Relaxed structures: Pnma Ni2Si(001) on F-43m ZrCoBi(110)

3 cells of Ni2Si(001) on 2 of ZrCoBi(110), with [1-10] along [001]; the film is strained by +2.5% and −3.7% in the plane and +1.1% along its normal. The learned potential PET-MAD placed the film on the substrate, for up to three pairs of terminations. DFT then relaxed up to 6 Å on each side of the interface, with the rest of the substrate held and the rest of the film rigid, and the same atoms of each slab alone.

The interface (22 Bi, 22 Co, 48 Ni, 24 Si and 22 Zr atoms), relaxed in r2SCAN+rVV10:
138
Lattice="0 6.1675 0 -8.7221 0 0 0 0 50.4" pbc="T T F"
Bi -4.364 3.041 6.773
Bi -0.003 3.041 6.773
Zr -4.364 6.137 7.146
Zr -0.003 6.137 7.146
Co -6.545 4.608 7.21
Co -2.184 4.608 7.21
Co -4.364 1.503 9.147
Co -0.003 1.503 9.147
Zr -6.542 3.105 9.102
Zr -2.181 3.105 9.102
Bi -6.544 0.031 9.247
Bi -2.183 0.031 9.247
Bi -4.362 3.071 11.329
Bi -0.001 3.071 11.329
Co -6.543 4.622 11.376
Co -2.181 4.622 11.376
Zr -4.361 6.151 11.379
Zr 0 6.151 11.379
Bi -6.542 0 13.524
Bi -2.18 0 13.524
Co -4.361 1.542 13.524
Co 0 1.542 13.524
Zr -6.542 3.084 13.524
Zr -2.18 3.084 13.524
Zr -4.361 0 15.704
Zr 0 0 15.704
Bi -4.361 3.084 15.704
Bi 0 3.084 15.704
Co -6.542 4.626 15.704
Co -2.18 4.626 15.704
Bi -6.542 0 17.884
Bi -2.18 0 17.884
Co -4.361 1.542 17.884
Co 0 1.542 17.884
Zr -6.542 3.084 17.884
Zr -2.18 3.084 17.884
Zr -4.361 0 20.065
Zr 0 0 20.065
Bi -4.361 3.084 20.065
Bi 0 3.084 20.065
Co -6.542 4.626 20.065
Co -2.18 4.626 20.065
Bi -6.542 0 22.246
Bi -2.18 0 22.246
Co -4.361 1.542 22.246
Co 0 1.542 22.246
Zr -6.542 3.084 22.246
Zr -2.18 3.084 22.246
Zr -8.717 0.016 24.441
Zr -4.364 0.015 24.435
Bi -4.368 3.101 24.383
Bi 0 3.102 24.406
Co -6.538 4.638 24.439
Co -2.19 4.637 24.425
Zr -2.232 3.112 26.531
Bi -2.186 0.041 26.627
Co -8.707 1.551 26.552
Co -4.365 1.567 26.566
Zr -6.508 3.079 26.553
Bi -6.53 0.006 26.661
Bi -0.052 3.221 28.536
Bi -4.347 3.099 28.727
Co -2.244 4.737 28.791
Co -6.482 4.694 28.86
Zr -4.357 0.046 28.976
Zr -0.033 0.071 28.951
Ni -2.024 0.344 30.563
Ni -5.556 1.951 30.68
Ni -7.8 3.977 30.767
Si -6.503 6.065 30.766
Si -3.041 4.554 30.941
Si -0.578 2.159 31.043
Ni -5.35 4.234 31.508
Ni -2.882 2.353 31.624
Ni -8.527 0.14 31.737
Ni -4.218 0.225 31.966
Ni -1.156 4.153 32.283
Ni -7.237 2.265 32.414
Si -2.079 0.092 32.828
Si -4.937 2.286 32.831
Si -7.647 4.427 32.908
Ni -6.38 0.109 33.186
Ni -3.494 4.215 33.223
Ni -0.794 1.933 33.323
Ni -3.15 1.693 34.097
Ni -5.874 3.893 34.121
Ni -0.23 5.783 34.129
Si -7.661 1.437 34.534
Si -1.774 3.559 34.516
Si -4.611 5.755 34.457
Ni -5.423 1.623 35.113
Ni -8.245 3.593 35.09
Ni -2.471 5.672 35.165
Ni -1.03 1.569 35.818
Ni -3.91 3.63 35.774
Ni -6.823 5.694 35.77
Si -3.22 1.535 36.394
Si -6.127 3.591 36.394
Si -0.312 5.646 36.394
Ni -7.444 1.743 36.77
Ni -1.629 3.799 36.77
Ni -4.537 5.855 36.77
Ni -2.127 0.009 37.65
Ni -5.034 2.065 37.65
Ni -7.942 4.12 37.65
Si -6.352 0.218 38.027
Si -0.537 2.274 38.027
Si -3.444 4.33 38.027
Ni -8.557 0.177 38.656
Ni -2.742 2.233 38.656
Ni -5.65 4.289 38.656
Ni -4.189 0.187 39.254
Ni -7.096 2.243 39.254
Ni -1.281 4.299 39.254
Si -2.002 0.197 39.958
Si -4.909 2.253 39.958
Si -7.817 4.309 39.958
Ni -6.48 0.032 40.282
Ni -0.665 2.088 40.282
Ni -3.573 4.144 40.282
Ni -3.06 1.786 41.16
Ni -5.967 3.842 41.16
Ni -0.152 5.898 41.16
Si -7.508 1.662 41.5
Si -1.693 3.718 41.5
Si -4.601 5.774 41.5
Ni -5.31 1.689 42.344
Ni -8.217 3.745 42.344
Ni -2.403 5.801 42.344
Ni -0.972 1.657 42.724
Ni -3.879 3.713 42.724
Ni -6.787 5.769 42.724
Si -3.155 1.654 43.481
Si -6.062 3.71 43.481
Si -0.247 5.765 43.481
Ni -7.417 1.794 43.679
Ni -1.602 3.849 43.679
Ni -4.509 5.905 43.679

The strained slab of Pnma Ni2Si(001) alone (48 Ni and 24 Si atoms), relaxed in r2SCAN+rVV10:
72
Lattice="0 6.1675 0 -8.7221 0 0 0 0 26.88" pbc="T T F"
Ni -5.072 2.016 6.953
Ni -7.98 4.072 6.953
Ni -2.165 6.128 6.953
Si -6.413 0.123 7.183
Si -0.598 2.179 7.183
Si -3.506 4.235 7.183
Ni -8.605 0.106 7.883
Ni -2.791 2.162 7.883
Ni -5.698 4.218 7.883
Ni -4.27 0.071 8.294
Ni -7.177 2.127 8.294
Ni -1.363 4.183 8.294
Si -2.042 0.137 9.13
Si -4.95 2.193 9.13
Si -7.857 4.248 9.13
Ni -6.496 0.005 9.498
Ni -0.681 2.061 9.498
Ni -3.589 4.117 9.498
Ni -3.086 1.744 10.345
Ni -5.994 3.799 10.345
Ni -0.179 5.855 10.345
Si -7.581 1.555 10.717
Si -1.767 3.611 10.717
Si -4.674 5.667 10.717
Ni -5.383 1.581 11.361
Ni -8.291 3.637 11.361
Ni -2.476 5.692 11.361
Ni -1.018 1.585 12.017
Ni -3.925 3.641 12.017
Ni -6.832 5.697 12.017
Si -3.218 1.552 12.625
Si -6.125 3.608 12.625
Si -0.311 5.663 12.625
Ni -7.442 1.76 13.001
Ni -1.628 3.816 13.001
Ni -4.535 5.872 13.001
Ni -2.125 0.026 13.881
Ni -5.032 2.082 13.881
Ni -7.94 4.137 13.881
Si -6.35 0.235 14.258
Si -0.535 2.291 14.258
Si -3.442 4.346 14.258
Ni -8.555 0.194 14.887
Ni -2.74 2.25 14.887
Ni -5.648 4.306 14.887
Ni -4.187 0.204 15.485
Ni -7.094 2.26 15.485
Ni -1.28 4.316 15.485
Si -2 0.214 16.189
Si -4.907 2.27 16.189
Si -7.815 4.325 16.189
Ni -6.478 0.049 16.512
Ni -0.664 2.104 16.512
Ni -3.571 4.16 16.512
Ni -3.058 1.803 17.391
Ni -5.965 3.859 17.391
Ni -0.15 5.915 17.391
Si -7.506 1.679 17.731
Si -1.692 3.735 17.731
Si -4.599 5.791 17.731
Ni -5.308 1.706 18.575
Ni -8.216 3.762 18.575
Ni -2.401 5.817 18.575
Ni -0.97 1.674 18.954
Ni -3.878 3.73 18.954
Ni -6.785 5.786 18.954
Si -3.153 1.671 19.712
Si -6.06 3.727 19.712
Si -0.245 5.782 19.712
Ni -7.415 1.811 19.91
Ni -1.6 3.866 19.91
Ni -4.508 5.922 19.91

The interface (22 Bi, 22 Co, 48 Ni, 24 Si and 22 Zr atoms), relaxed in r2SCAN+rVV10:
138
Lattice="0 6.1675 0 -8.7221 0 0 0 0 50.4" pbc="T T F"
Bi -4.364 3.041 6.691
Bi -0.003 3.041 6.691
Co -6.545 4.608 7.128
Co -2.184 4.608 7.128
Zr -4.364 6.137 7.064
Zr -0.003 6.137 7.064
Zr -6.542 3.105 9.02
Zr -2.181 3.105 9.02
Co -4.364 1.503 9.065
Co -0.003 1.503 9.065
Bi -6.544 0.031 9.165
Bi -2.183 0.031 9.165
Bi -4.362 3.071 11.247
Bi -0.001 3.071 11.247
Co -6.543 4.622 11.294
Co -2.181 4.622 11.294
Zr -4.361 6.151 11.297
Zr 0 6.151 11.297
Bi -6.542 0 13.441
Bi -2.18 0 13.441
Co -4.361 1.542 13.441
Co 0 1.542 13.441
Zr -6.542 3.084 13.441
Zr -2.18 3.084 13.441
Zr -4.361 0 15.622
Zr 0 0 15.622
Bi -4.361 3.084 15.622
Bi 0 3.084 15.622
Co -6.542 4.626 15.622
Co -2.18 4.626 15.622
Bi -6.542 0 17.802
Bi -2.18 0 17.802
Co -4.361 1.542 17.802
Co 0 1.542 17.802
Zr -6.542 3.084 17.802
Zr -2.18 3.084 17.802
Zr -4.361 0 19.983
Zr 0 0 19.983
Bi -4.361 3.084 19.983
Bi 0 3.084 19.983
Co -6.542 4.626 19.983
Co -2.18 4.626 19.983
Bi -6.542 0 22.163
Bi -2.18 0 22.163
Co -4.361 1.542 22.163
Co 0 1.542 22.163
Zr -6.542 3.084 22.163
Zr -2.18 3.084 22.163
Bi -4.352 3.087 24.319
Bi -0.013 3.092 24.321
Co -2.181 4.628 24.344
Zr -4.361 6.167 24.346
Zr -8.707 0.008 24.355
Co -6.541 4.627 24.35
Zr -6.549 3.078 26.437
Bi -2.167 0.004 26.529
Co -4.343 1.525 26.478
Co -8.701 1.554 26.504
Zr -2.192 3.077 26.502
Bi -6.516 0.009 26.576
Bi -4.495 3.043 28.588
Bi -8.679 3.209 28.576
Co -2.213 4.641 28.689
Zr -0.048 0.044 28.821
Co -6.498 4.762 28.781
Zr -4.235 6.159 28.87
Si -6.389 6.138 30.575
Si -2.983 4.076 30.683
Si -0.637 1.907 30.798
Ni -4.896 1.842 30.879
Ni -1.89 6.101 30.86
Ni -7.664 4.118 30.988
Ni -5.163 4.406 31.582
Ni -8.223 0.3 31.792
Ni -2.537 2.224 31.863
Si -3.794 0.31 32.06
Si -6.596 2.584 32.177
Si -0.76 4.651 32.212
Ni -5.941 0.455 32.808
Ni -0.088 2.571 32.84
Ni -2.962 4.522 32.882
Ni -1.55 0.453 33.439
Ni -4.506 2.517 33.431
Ni -7.344 4.582 33.486
Si -5.138 4.631 33.974
Si -8.071 0.499 34.08
Si -2.279 2.534 34.109
Ni -3.841 0.318 34.41
Ni -6.766 2.345 34.459
Ni -0.952 4.4 34.476
Ni -0.454 2.02 35.325
Ni -3.392 4.082 35.33
Ni -6.251 6.122 35.319
Si -4.957 1.816 35.699
Si -7.866 3.869 35.712
Si -2.065 5.926 35.703
Ni -2.753 1.857 36.326
Ni -5.66 3.913 36.326
Ni -8.568 5.969 36.326
Ni -7.114 1.857 36.97
Ni -1.3 3.913 36.97
Ni -4.207 5.969 36.97
Si -0.599 1.815 37.6
Si -3.506 3.871 37.6
Si -6.413 5.927 37.6
Ni -4.823 2.024 37.976
Ni -7.73 4.08 37.976
Ni -1.915 6.136 37.976
Ni -8.245 0.259 38.841
Ni -2.43 2.315 38.841
Ni -5.338 4.37 38.841
Si -3.75 0.455 39.219
Si -6.657 2.511 39.219
Si -0.843 4.567 39.219
Ni -5.963 0.407 39.856
Ni -0.148 2.463 39.856
Ni -3.056 4.519 39.856
Ni -1.599 0.41 40.48
Ni -4.506 2.466 40.48
Ni -7.413 4.522 40.48
Si -8.107 0.458 41.112
Si -2.293 2.514 41.112
Si -5.2 4.57 41.112
Ni -3.893 0.25 41.455
Ni -6.8 2.306 41.455
Ni -0.985 4.362 41.455
Ni -0.499 1.968 42.375
Ni -3.407 4.024 42.375
Ni -6.314 6.079 42.375
Si -5.022 1.74 42.954
Si -7.929 3.796 42.954
Si -2.114 5.852 42.954
Ni -2.796 1.806 43.216
Ni -5.703 3.861 43.216
Ni -8.61 5.917 43.216
Ni -7.185 1.764 43.745
Ni -1.371 3.82 43.745
Ni -4.278 5.876 43.745

The strained slab of Pnma Ni2Si(001) alone (48 Ni and 24 Si atoms), relaxed in r2SCAN+rVV10:
72
Lattice="0 6.1675 0 -8.7221 0 0 0 0 26.88" pbc="T T F"
Si -0.405 2.045 6.859
Si -3.312 4.101 6.859
Si -6.22 6.157 6.859
Ni -4.783 2.028 7.183
Ni -7.69 4.084 7.183
Ni -1.875 6.14 7.183
Ni -8.19 0.29 7.987
Ni -2.375 2.346 7.987
Ni -5.282 4.402 7.987
Si -3.705 0.468 8.333
Si -6.613 2.524 8.334
Si -0.798 4.579 8.333
Ni -5.883 0.47 9.083
Ni -0.068 2.525 9.083
Ni -2.975 4.581 9.083
Ni -1.514 0.482 9.675
Ni -4.422 2.537 9.675
Ni -7.329 4.593 9.675
Si -8.03 0.519 10.285
Si -2.215 2.575 10.285
Si -5.122 4.631 10.285
Ni -3.803 0.328 10.652
Ni -6.711 2.383 10.653
Ni -0.896 4.439 10.652
Ni -0.41 2.046 11.556
Ni -3.317 4.101 11.556
Ni -6.225 6.157 11.556
Si -4.918 1.836 11.925
Si -7.825 3.892 11.925
Si -2.01 5.948 11.925
Ni -2.71 1.878 12.55
Ni -5.617 3.933 12.55
Ni -8.524 5.989 12.55
Ni -7.071 1.877 13.194
Ni -1.256 3.933 13.194
Ni -4.163 5.989 13.194
Si -0.555 1.836 13.824
Si -3.462 3.892 13.824
Si -6.37 5.947 13.824
Ni -4.779 2.044 14.201
Ni -7.687 4.1 14.201
Ni -1.872 6.156 14.201
Ni -8.201 0.279 15.065
Ni -2.387 2.335 15.065
Ni -5.294 4.391 15.065
Si -3.706 0.476 15.443
Si -6.614 2.531 15.443
Si -0.799 4.587 15.443
Ni -5.919 0.428 16.08
Ni -0.105 2.484 16.08
Ni -3.012 4.539 16.08
Ni -1.555 0.43 16.704
Ni -4.463 2.486 16.704
Ni -7.37 4.542 16.704
Si -8.064 0.478 17.336
Si -2.249 2.534 17.336
Si -5.157 4.59 17.336
Ni -3.849 0.271 17.679
Ni -6.756 2.326 17.679
Ni -0.942 4.382 17.679
Ni -0.456 1.988 18.599
Ni -3.363 4.044 18.599
Ni -6.271 6.1 18.599
Si -4.978 1.76 19.179
Si -7.886 3.816 19.179
Si -2.071 5.872 19.179
Ni -2.752 1.826 19.44
Ni -5.659 3.882 19.44
Ni -8.567 5.938 19.44
Ni -7.142 1.784 19.97
Ni -1.327 3.84 19.97
Ni -4.234 5.896 19.97

The interface (22 Bi, 22 Co, 48 Ni, 24 Si and 22 Zr atoms), relaxed in r2SCAN+rVV10:
138
Lattice="0 6.1675 0 -8.7221 0 0 0 0 50.4" pbc="T T F"
Bi -4.364 3.041 6.74
Bi -0.003 3.041 6.74
Zr -4.364 6.137 7.113
Zr -0.003 6.137 7.113
Co -6.545 4.608 7.177
Co -2.184 4.608 7.177
Co -4.364 1.503 9.114
Co -0.003 1.503 9.114
Zr -6.542 3.105 9.069
Zr -2.181 3.105 9.069
Bi -6.544 0.031 9.214
Bi -2.183 0.031 9.214
Bi -4.362 3.071 11.296
Bi -0.001 3.071 11.296
Co -6.543 4.622 11.343
Co -2.181 4.622 11.343
Zr -4.361 6.151 11.346
Zr 0 6.151 11.346
Bi -6.542 0 13.491
Bi -2.18 0 13.491
Co -4.361 1.542 13.491
Co 0 1.542 13.491
Zr -6.542 3.084 13.491
Zr -2.18 3.084 13.491
Zr -4.361 0 15.671
Zr 0 0 15.671
Bi -4.361 3.084 15.671
Bi 0 3.084 15.671
Co -6.542 4.626 15.671
Co -2.18 4.626 15.671
Bi -6.542 0 17.852
Bi -2.18 0 17.852
Co -4.361 1.542 17.852
Co 0 1.542 17.852
Zr -6.542 3.084 17.852
Zr -2.18 3.084 17.852
Zr -4.361 0 20.032
Zr 0 0 20.032
Bi -4.361 3.084 20.032
Bi 0 3.084 20.032
Co -6.542 4.626 20.032
Co -2.18 4.626 20.032
Bi -6.542 0 22.213
Bi -2.18 0 22.213
Co -4.361 1.542 22.213
Co 0 1.542 22.213
Zr -6.542 3.084 22.213
Zr -2.18 3.084 22.213
Bi -0.001 3.101 24.349
Zr -4.349 0.016 24.37
Zr -0.02 0.008 24.419
Bi -4.354 3.1 24.393
Co -6.541 4.63 24.396
Co -2.18 4.639 24.412
Co -0.011 1.547 26.499
Co -4.377 1.581 26.547
Zr -6.601 3.091 26.537
Bi -6.461 0.013 26.55
Bi -2.302 0.016 26.64
Zr -2.098 3.103 26.559
Bi -4.374 3.224 28.533
Zr -8.701 6.042 28.51
Bi -8.662 2.965 28.787
Co -6.544 4.683 28.831
Co -2.089 4.69 28.867
Zr -4.583 0.09 29.126
Ni -6.565 2.045 30.359
Ni -3.604 4.209 30.753
Si -7.218 6.019 30.761
Ni -0.857 6.139 30.785
Si -1.415 4.04 31.025
Si -4.423 2.142 31.144
Ni -3.133 0.307 31.441
Ni -0.126 2.202 31.375
Ni -5.923 4.276 31.391
Ni -5.595 0.573 32.214
Ni -2.544 2.592 32.332
Ni -8.29 4.578 32.283
Si -7.027 2.723 32.626
Si -1.316 0.832 32.801
Si -4.228 5.001 32.769
Ni -7.809 0.663 33.292
Ni -4.84 2.812 33.341
Ni -1.946 4.849 33.289
Ni -6.314 4.833 33.944
Ni -3.426 0.743 34.017
Ni -0.48 2.767 33.964
Si -5.648 0.78 34.537
Si -2.698 2.843 34.597
Si -8.527 4.872 34.556
Ni -6.932 2.623 34.947
Ni -1.098 0.551 35.006
Ni -4.016 4.676 34.987
Ni -7.413 0.232 35.833
Ni -4.526 2.29 35.839
Ni -1.596 4.356 35.841
Si -2.921 0.04 36.218
Si -0.014 2.096 36.218
Si -5.829 4.152 36.218
Ni -5.127 0.081 36.847
Ni -2.219 2.137 36.847
Ni -8.034 4.193 36.847
Ni -0.767 0.08 37.492
Ni -6.581 2.136 37.492
Ni -3.674 4.192 37.492
Si -7.283 0.039 38.12
Si -4.375 2.095 38.12
Si -1.468 4.151 38.12
Ni -3.058 0.248 38.497
Ni -0.151 2.304 38.497
Ni -5.965 4.36 38.497
Ni -5.457 0.546 39.369
Ni -2.55 2.602 39.369
Ni -8.365 4.658 39.369
Si -1.229 0.742 39.754
Si -7.044 2.797 39.754
Si -4.137 4.853 39.754
Ni -7.746 0.704 40.379
Ni -4.839 2.76 40.379
Ni -1.932 4.815 40.379
Ni -3.38 0.697 40.963
Ni -0.473 2.752 40.963
Ni -6.288 4.808 40.963
Si -5.604 0.759 41.639
Si -2.697 2.814 41.639
Si -8.512 4.87 41.639
Ni -1.077 0.525 42.047
Ni -6.892 2.581 42.047
Ni -3.985 4.637 42.047
Ni -7.428 0.253 42.895
Ni -4.52 2.308 42.895
Ni -1.613 4.364 42.895
Si -2.932 0.063 43.28
Si -0.024 2.118 43.28
Si -5.839 4.174 43.28
Ni -5.104 0.051 43.708
Ni -2.197 2.107 43.708
Ni -8.012 4.163 43.708

The strained slab of Pnma Ni2Si(001) alone (48 Ni and 24 Si atoms), relaxed in r2SCAN+rVV10:
72
Lattice="0 6.1675 0 -8.7221 0 0 0 0 26.88" pbc="T T F"
Ni -6.646 2.169 6.838
Ni -3.449 4.426 7.043
Ni -0.993 6.099 7.092
Si -1.305 3.939 7.216
Si -7.45 0.117 7.329
Si -4.512 2.447 7.371
Ni -5.959 4.447 7.748
Ni -3.271 0.532 7.79
Ni -0.143 2.17 7.789
Ni -5.575 0.68 8.564
Ni -2.571 2.684 8.621
Ni -8.322 4.584 8.598
Si -7.012 2.792 8.974
Si -4.222 5.045 9.039
Si -1.388 0.841 9.075
Ni -1.959 4.872 9.592
Ni -7.831 0.7 9.668
Ni -4.839 2.855 9.705
Ni -3.45 0.777 10.338
Ni -0.517 2.805 10.271
Ni -6.323 4.881 10.284
Si -5.678 0.841 10.865
Si -2.725 2.883 10.906
Si -8.548 4.91 10.881
Ni -1.133 0.596 11.302
Ni -6.968 2.682 11.28
Ni -4.038 4.723 11.289
Ni -7.445 0.282 12.162
Ni -4.547 2.339 12.172
Ni -1.626 4.398 12.152
Si -2.945 0.082 12.541
Si -0.038 2.138 12.541
Si -5.852 4.194 12.541
Ni -5.15 0.123 13.171
Ni -2.243 2.179 13.171
Ni -8.057 4.235 13.171
Ni -0.79 0.122 13.815
Ni -6.605 2.178 13.815
Ni -3.698 4.234 13.815
Si -7.307 0.082 14.444
Si -4.399 2.138 14.444
Si -1.492 4.193 14.444
Ni -3.082 0.291 14.821
Ni -0.174 2.347 14.821
Ni -5.989 4.402 14.821
Ni -5.481 0.589 15.693
Ni -2.574 2.645 15.693
Ni -8.388 4.7 15.693
Si -1.253 0.784 16.078
Si -7.068 2.84 16.078
Si -4.16 4.895 16.078
Ni -7.77 0.746 16.702
Ni -4.863 2.802 16.702
Ni -1.955 4.858 16.702
Ni -3.404 0.739 17.287
Ni -0.497 2.795 17.287
Ni -6.311 4.85 17.287
Si -5.628 0.801 17.963
Si -2.721 2.857 17.963
Si -8.536 4.913 17.963
Ni -1.101 0.568 18.37
Ni -6.916 2.623 18.37
Ni -4.008 4.679 18.37
Ni -7.451 0.295 19.219
Ni -4.544 2.351 19.219
Ni -1.637 4.407 19.219
Si -2.955 0.105 19.604
Si -0.048 2.161 19.604
Si -5.862 4.216 19.604
Ni -5.128 0.094 20.032
Ni -2.221 2.15 20.032
Ni -8.036 4.205 20.032
